Relaxed structures: Sr3Al3Si2NbO14

In Sr3Al3Si2NbO14, every Nb atom was replaced by V or Sb. Each began in the structure of Sr3Al3Si2NbO14, and the atoms and the lattice relaxed within its symmetry.

Sr3Al3Si2NbO14 (P321), relaxed in PBEsol (VASP):
{"group": "P321", "cell": {"a": 8.2, "c": 5.01}, "sites": [["Al", "3f", 0, 0.7451, 0.5], ["Nb", "1a", 0, 0, 0], ["O", "2d", "1/3", "2/3", 0.7905], ["O", "6g", 0.0981, 0.2227, 0.7629], ["O", "6g", 0.1639, 0.6944, 0.3374], ["Si", "2d", "1/3", "2/3", 0.4694], ["Sr", "3e", 0, 0.4265, 0]]}

Sr3Al3Si2VO14 (P321), relaxed in PBEsol (VASP):
{"group": "P321", "cell": {"a": 8.126, "c": 4.932}, "sites": [["Al", "3f", 0, 0.7545, 0.5], ["O", "2d", "1/3", "2/3", 0.7972], ["O", "6g", 0.0894, 0.2125, 0.7708], ["O", "6g", 0.1662, 0.7014, 0.34], ["Si", "2d", "1/3", "2/3", 0.4712], ["Sr", "3e", 0, 0.4244, 0], ["V", "1a", 0, 0, 0]]}

Sr3Al3Si2SbO14 (P321), relaxed in PBEsol (VASP):
{"group": "P321", "cell": {"a": 8.191, "c": 5.032}, "sites": [["Al", "3f", 0, 0.7476, 0.5], ["O", "2d", "1/3", "2/3", 0.7929], ["O", "6g", 0.0978, 0.224, 0.764], ["O", "6g", 0.1653, 0.6968, 0.3418], ["Sb", "1a", 0, 0, 0], ["Si", "2d", "1/3", "2/3", 0.4729], ["Sr", "3e", 0, 0.4311, 0]]}
